Relaxed structures: Cmcm YSi(010) on Fddd TiSi2(010)

6 cells of YSi(010) on 5 of TiSi2(010), with [100] along [001]; the film is strained by +3.8% and −0.5% in the plane and −0.3% along its normal. The learned potential PET-MAD placed the film on the substrate, for up to three pairs of terminations. DFT then relaxed up to 6 Å on each side of the interface, with the rest of the substrate held and the rest of the film rigid, and the same atoms of each slab alone.

The interface (96 Si, 30 Ti and 36 Y atoms), relaxed in r2SCAN+rVV10:
162
Lattice="0 8.5082 0 -11.9431 4.2541 0 0 0 40.32" pbc="T T F"
Si -1.204 2.115 6.981
Si -8.37 6.37 6.981
Si -3.593 6.37 6.981
Si -10.759 10.623 6.981
Si -5.982 10.623 6.981
Ti -11.938 4.252 7.515
Ti -7.161 4.252 7.515
Ti -2.383 4.252 7.515
Ti -9.549 8.506 7.515
Ti -4.772 8.506 7.515
Si -3.583 2.13 8.257
Si -10.749 6.384 8.257
Si -5.972 6.384 8.257
Si -1.194 6.384 8.257
Si -8.36 10.638 8.257
Si -9.553 4.255 8.661
Si -4.775 4.255 8.661
Si -11.941 8.509 8.661
Si -7.164 8.509 8.661
Si -2.387 8.509 8.661
Ti -5.974 2.128 9.589
Ti -1.197 2.128 9.589
Ti -8.362 6.383 9.589
Ti -3.585 6.383 9.589
Ti -10.751 10.636 9.589
Si -0.001 0.001 10.271
Si -7.167 4.255 10.271
Si -2.389 4.255 10.271
Si -9.555 8.509 10.271
Si -4.778 8.509 10.271
Si -3.586 2.126 10.829
Si -10.752 6.38 10.829
Si -5.975 6.38 10.829
Si -1.198 6.38 10.829
Si -8.364 10.634 10.829
Ti -9.554 4.255 11.562
Ti -4.777 4.255 11.562
Ti 0 4.255 11.562
Ti -7.166 8.509 11.562
Ti -2.388 8.509 11.562
Si -5.972 2.127 12.286
Si -1.194 2.127 12.286
Si -8.36 6.381 12.286
Si -3.583 6.381 12.286
Si -10.749 10.635 12.286
Si 0 0 12.908
Si -7.166 4.254 12.908
Si -2.389 4.254 12.908
Si -9.555 8.508 12.908
Si -4.777 8.508 12.908
Ti -3.587 2.123 13.623
Ti -10.744 6.379 13.562
Ti -5.975 6.387 13.625
Ti -1.194 6.383 13.696
Ti -8.365 10.637 13.703
Si -9.565 4.268 14.315
Si -11.916 8.499 14.264
Si -4.8 4.249 14.354
Si -7.143 8.524 14.368
Si -2.402 8.504 14.373
Si -1.199 2.106 14.882
Si -8.347 6.409 14.876
Si -3.583 6.403 15.001
Si -10.752 10.643 15.041
Si -5.997 10.619 15.037
Ti -2.385 4.278 15.594
Ti -7.19 4.233 15.739
Ti -4.768 8.51 15.729
Ti -9.501 8.545 15.825
Ti -0.034 8.507 15.854
Si -10.755 6.406 16.118
Si -3.619 2.193 16.308
Si -5.967 6.365 16.302
Si -0.101 4.441 16.726
Si -9.464 4.067 16.806
Si -1.267 6.465 16.822
Si -8.255 10.554 16.98
Si -4.871 4.271 17.072
Si -2.552 8.602 17.19
Si -6.904 8.398 17.297
Ti -1.073 2.217 17.518
Ti -8.484 6.357 17.503
Ti -3.658 6.36 17.843
Ti -5.84 2.109 17.913
Ti -10.746 10.599 17.875
Si -2.507 4.191 18.08
Si -10.578 7.714 18.227
Si -10.829 5.234 18.303
Si -6.318 6.116 18.729
Si -3.257 1.989 18.803
Y -8.53 4.136 19.785
Y -0.924 8.362 19.833
Y -8.526 8.623 19.852
Y -0.637 4.26 20.132
Y -4.742 8.404 20.067
Y -4.637 4.247 20.183
Si -10.662 10.65 20.593
Si -10.607 6.315 20.715
Si -6.571 10.632 20.727
Si -2.784 6.354 20.812
Si -6.68 6.346 21.035
Si -2.701 2.058 21.075
Si -8.645 10.628 22.216
Si -0.695 6.388 22.299
Si -4.707 2.079 22.446
Si -0.641 2.075 22.36
Si -8.704 6.333 22.352
Si -4.676 6.364 22.447
Y -10.647 4.193 22.959
Y -6.7 4.202 23.05
Y -10.618 8.521 22.958
Y -6.719 8.508 23.046
Y -2.662 4.244 23.062
Y -2.678 8.457 23.073
Y -4.682 2.1 25.329
Y -0.701 2.1 25.329
Y -8.663 6.354 25.329
Y -4.682 6.354 25.329
Y -0.701 6.354 25.329
Y -8.663 10.609 25.329
Si -10.654 4.227 25.999
Si -6.673 4.227 25.999
Si -2.692 4.227 25.999
Si -10.654 8.481 25.999
Si -6.673 8.481 25.999
Si -2.692 8.481 25.999
Si -8.664 4.227 27.591
Si -4.683 4.227 27.591
Si -0.702 4.227 27.591
Si -8.664 8.482 27.591
Si -4.683 8.482 27.591
Si -0.702 8.482 27.591
Y -2.692 2.1 28.261
Y -10.654 6.354 28.261
Y -6.673 6.354 28.261
Y -2.692 6.354 28.261
Y -10.654 10.608 28.261
Y -6.673 10.608 28.261
Y -8.667 4.227 30.56
Y -4.686 4.227 30.56
Y -0.705 4.227 30.56
Y -8.667 8.481 30.56
Y -4.686 8.481 30.56
Y -0.705 8.481 30.56
Si -2.696 2.103 31.264
Si -10.659 6.357 31.264
Si -6.678 6.357 31.264
Si -2.696 6.357 31.264
Si -10.659 10.611 31.264
Si -6.678 10.611 31.264
Si -4.689 2.104 32.822
Si -0.708 2.104 32.822
Si -8.67 6.358 32.822
Si -4.689 6.358 32.822
Si -0.708 6.358 32.822
Si -8.67 10.612 32.822
Y -10.662 4.232 33.411
Y -6.681 4.232 33.411
Y -2.7 4.232 33.411
Y -10.662 8.487 33.411
Y -6.681 8.487 33.411
Y -2.7 8.487 33.411

The strained slab of Cmcm YSi(010) alone (36 Si and 36 Y atoms), relaxed in r2SCAN+rVV10:
72
Lattice="0 8.5082 0 -11.9431 4.2541 0 0 0 26.88" pbc="T T F"
Y -8.678 4.236 6.813
Y -4.697 4.236 6.813
Y -0.716 4.236 6.813
Y -8.678 8.49 6.813
Y -4.697 8.49 6.813
Y -0.716 8.49 6.813
Si -2.706 2.108 7.358
Si -10.668 6.362 7.358
Si -6.687 6.362 7.358
Si -2.706 6.362 7.358
Si -10.668 10.617 7.358
Si -6.687 10.617 7.358
Si -4.697 2.108 8.993
Si -0.716 2.108 8.993
Si -8.678 6.362 8.993
Si -4.697 6.362 8.993
Si -0.716 6.362 8.993
Si -8.678 10.617 8.993
Y -10.668 4.236 9.659
Y -6.687 4.236 9.659
Y -2.706 4.236 9.659
Y -10.668 8.49 9.659
Y -6.687 8.49 9.659
Y -2.706 8.49 9.659
Y -4.696 2.108 11.974
Y -0.715 2.108 11.974
Y -8.677 6.362 11.974
Y -4.696 6.362 11.974
Y -0.715 6.362 11.974
Y -8.677 10.616 11.974
Si -10.668 4.235 12.644
Si -6.687 4.235 12.644
Si -2.706 4.235 12.644
Si -10.668 8.489 12.644
Si -6.687 8.489 12.644
Si -2.706 8.489 12.644
Si -8.678 4.235 14.236
Si -4.697 4.235 14.236
Si -0.716 4.235 14.236
Si -8.678 8.489 14.236
Si -4.697 8.489 14.236
Si -0.716 8.489 14.236
Y -2.706 2.108 14.906
Y -10.668 6.362 14.906
Y -6.687 6.362 14.906
Y -2.706 6.362 14.906
Y -10.668 10.616 14.906
Y -6.687 10.616 14.906
Y -8.681 4.235 17.205
Y -4.7 4.235 17.205
Y -0.719 4.235 17.205
Y -8.681 8.489 17.205
Y -4.7 8.489 17.205
Y -0.719 8.489 17.205
Si -2.711 2.11 17.909
Si -10.673 6.364 17.909
Si -6.692 6.364 17.909
Si -2.711 6.364 17.909
Si -10.673 10.618 17.909
Si -6.692 10.618 17.909
Si -4.703 2.112 19.467
Si -0.722 2.112 19.467
Si -8.684 6.366 19.467
Si -4.703 6.366 19.467
Si -0.722 6.366 19.467
Si -8.684 10.62 19.467
Y -10.676 4.24 20.056
Y -6.695 4.24 20.056
Y -2.714 4.24 20.056
Y -10.676 8.494 20.056
Y -6.695 8.494 20.056
Y -2.714 8.494 20.056
